Relaxed structures from a DFT study of the etch step (*O)3Si(CH3) + H2O(g) → (*O)2Si(CH3)(OH) + *OH (H2O breaking the Si-O back bond) on α-cristobalite SiO2(101) with 4.9 single silanols per nm²

They can include metastable forms, forms that only their symmetry keeps from distorting, and reference structures, such as a clean host or a free molecule. Many lattices were held, and may come from another functional. Learned potentials proposed many of the starting structures, and made any amorphous part.

A slab (1 C, 20 H, 64 O and 32 Si atoms), relaxed in r2SCAN+rVV10 with the first 40 atoms held:
117
Lattice="12.8567 0 0 -2.0524 12.6918 0 0 0 22.5" pbc="T T F"
H 7.08 2.814 6
H 3.353 5.987 6
H -0.375 9.16 6
H 8.755 12.333 6
H 1.73 0.184 6.474
H 10.859 3.357 6.474
H 7.132 6.53 6.474
H 3.405 9.703 6.474
O 5.86 1.102 7.332
O 2.133 4.275 7.332
O 11.262 7.448 7.332
O 7.535 10.621 7.332
Si 6.589 2.542 7.355
Si 2.862 5.715 7.355
Si -0.866 8.888 7.355
Si 8.264 12.061 7.355
Si 2.254 0.295 7.843
O 9.267 0.518 7.774
Si 11.383 3.467 7.843
O 5.539 3.691 7.774
Si 7.656 6.64 7.843
O 1.812 6.864 7.774
Si 3.929 9.813 7.843
O 10.941 10.037 7.774
O 0 2.816 7.898
O 9.129 5.989 7.898
O 5.402 9.162 7.898
O 1.675 12.335 7.898
Si 5.232 0.017 8.345
O 2.383 1.84 8.29
Si 1.505 3.19 8.345
O 11.512 5.013 8.29
Si 10.634 6.363 8.345
O 7.785 8.186 8.29
Si 6.907 9.536 8.345
O 4.058 11.358 8.29
O 7.806 2.577 8.414
O 4.078 5.75 8.414
O 0.351 8.923 8.414
O 9.481 12.096 8.414
Si 9.102 1.715 8.86
O 10.405 2.673 8.861
Si 5.376 4.89 8.853
O 6.679 5.844 8.866
Si 1.647 8.066 8.853
O 2.958 9.022 8.879
Si 10.784 11.242 8.851
O -0.768 12.194 8.864
O 5.293 0.674 9.814
O 1.539 3.838 9.817
O 10.632 6.993 9.833
O 6.911 10.136 9.84
O 8.901 1.127 10.35
O 5.15 4.306 10.344
O 1.422 7.519 10.355
O 10.628 10.686 10.358
O -0.005 2.198 11.177
Si 0.829 3.585 11.238
H 4.237 10.654 11.22
Si 4.648 0.457 11.27
O 9.118 5.431 11.313
Si 9.977 6.806 11.298
O 5.694 8.265 11.266
Si 6.298 9.779 11.289
O 2.061 11.61 11.305
O 3.418 1.493 11.498
O -0.156 4.816 11.561
O 9.026 8.064 11.634
O 5.08 10.796 11.669
Si 9.37 1.389 11.881
Si 5.62 4.386 11.891
Si 1.932 7.672 11.883
Si -1.727 10.952 11.878
O 3.411 7.037 12.015
O 10.831 0.744 12.135
O 7.115 3.804 12.06
O -0.221 10.401 12.093
O 9.554 2.977 12.152
O -1.65 12.523 12.241
Si 12.366 1.172 12.343
O 2.077 9.222 12.333
O 5.732 0.786 12.397
O 1.979 3.539 12.379
Si 8.632 4.288 12.36
O 5.691 5.906 12.427
O 11.165 6.778 12.398
Si 4.959 7.335 12.37
O 7.449 9.985 12.395
Si 1.333 10.656 12.413
Si 3.257 2.596 12.686
Si -0.385 5.896 12.748
O 4.574 3.534 12.785
O 0.901 6.884 12.846
Si 8.816 9.192 12.791
O 10.095 10.18 12.843
O 8.323 0.699 12.884
Si 6.851 0.563 13.567
H 4.811 11.054 13.597
O -0.264 1.902 13.788
O 5.147 8.136 13.778
O 8.703 4.839 13.883
O 1.53 11.373 13.867
H 3.142 0.896 14.147
H 0.635 1.83 14.144
O 2.915 1.836 14.088
O -0.685 5.133 14.149
H -0.489 4.188 14.191
H 9.566 5.089 14.233
H 2.454 11.415 14.175
O 4.537 11.762 14.202
O 8.68 8.547 14.266
H 4.658 7.838 14.549
H 7.834 8.143 14.482
H 6.861 2.793 14.603
C 6.63 1.776 14.926
H 5.602 1.768 15.298
H 7.294 1.526 15.758

A slab (1 C, 20 H, 64 O and 32 Si atoms), relaxed in r2SCAN+rVV10 with the first 40 atoms held:
117
Lattice="12.8567 0 0 -2.0524 12.6918 0 0 0 22.5" pbc="T T F"
H 7.08 2.814 6
H 3.353 5.987 6
H -0.375 9.16 6
H 8.755 12.333 6
H 1.73 0.184 6.474
H 10.859 3.357 6.474
H 7.132 6.53 6.474
H 3.405 9.703 6.474
O 5.86 1.102 7.332
O 2.133 4.275 7.332
O 11.262 7.448 7.332
O 7.535 10.621 7.332
Si 6.589 2.542 7.355
Si 2.862 5.715 7.355
Si -0.866 8.888 7.355
Si 8.264 12.061 7.355
Si 2.254 0.294 7.843
O 9.266 0.518 7.774
Si 11.383 3.467 7.843
O 5.539 3.691 7.774
Si 7.656 6.64 7.843
O 1.812 6.864 7.774
Si 3.929 9.813 7.843
O 10.942 10.037 7.774
O 0 2.816 7.898
O 9.129 5.989 7.898
O 5.402 9.162 7.898
O 1.675 12.335 7.898
Si 5.232 0.017 8.345
O 2.383 1.84 8.29
Si 1.505 3.19 8.345
O 11.512 5.013 8.29
Si 10.634 6.363 8.345
O 7.785 8.186 8.29
Si 6.907 9.536 8.345
O 4.058 11.358 8.29
O 7.806 2.577 8.414
O 4.078 5.75 8.414
O 0.351 8.923 8.414
O 9.48 12.096 8.414
Si 9.104 1.716 8.853
O 10.406 2.674 8.864
Si 5.378 4.892 8.853
O 6.682 5.844 8.866
Si 1.653 8.068 8.854
O 2.957 9.018 8.867
Si 10.781 11.241 8.851
O -0.771 12.194 8.867
O 5.274 0.672 9.82
O 1.521 3.837 9.822
O 10.645 7.006 9.827
O 6.914 10.167 9.826
O 8.913 1.128 10.347
O 5.179 4.307 10.35
O 1.45 7.521 10.363
O 10.597 10.678 10.356
Si 4.57 0.475 11.246
O -0.021 2.229 11.228
Si 0.812 3.619 11.248
O 5.652 8.322 11.232
Si 6.222 9.85 11.246
O 9.082 5.465 11.275
Si 9.954 6.831 11.27
O 1.829 11.703 11.289
O 3.423 1.61 11.454
O 5.022 10.899 11.485
O -0.176 4.856 11.557
O 8.997 8.089 11.588
Si 9.368 1.427 11.868
Si 5.625 4.446 11.9
Si 1.931 7.724 11.898
Si 11.059 10.942 11.886
O 9.557 3.017 12.108
O 7.115 3.855 12.139
O 3.41 7.123 12.111
O 10.81 0.776 12.193
O -0.321 10.351 12.153
O -1.69 12.515 12.228
Si 8.649 4.329 12.349
O 2.025 9.283 12.318
O 5.634 0.735 12.429
Si 12.358 1.181 12.376
O 1.962 3.606 12.394
O 5.711 5.975 12.382
O 11.117 6.811 12.401
Si 4.973 7.408 12.39
O 7.372 10.017 12.388
Si 1.235 10.684 12.404
H 4.714 10.968 12.405
Si 3.255 2.67 12.672
Si -0.409 5.948 12.731
Si 8.719 9.197 12.739
O 4.57 3.607 12.802
O 0.87 6.933 12.839
O 9.99 10.195 12.848
O 8.284 0.786 12.875
Si 6.812 0.626 13.528
O -0.239 1.861 13.838
O 5.153 8.139 13.832
O 8.867 4.896 13.861
O 1.441 11.393 13.867
H 3.146 0.928 14.09
H 0.681 1.821 14.143
O 2.917 1.869 14.056
O -0.759 5.194 14.134
O 4.54 11.75 14.055
H 9.787 4.913 14.162
H 6.065 8.198 14.153
O 8.371 8.484 14.165
H 2.343 11.327 14.213
H -0.379 4.319 14.276
H 8.899 7.729 14.439
H 6.759 2.835 14.59
H 5.214 11.342 14.606
C 6.589 1.806 14.914
H 5.578 1.746 15.326
H 7.3 1.589 15.717
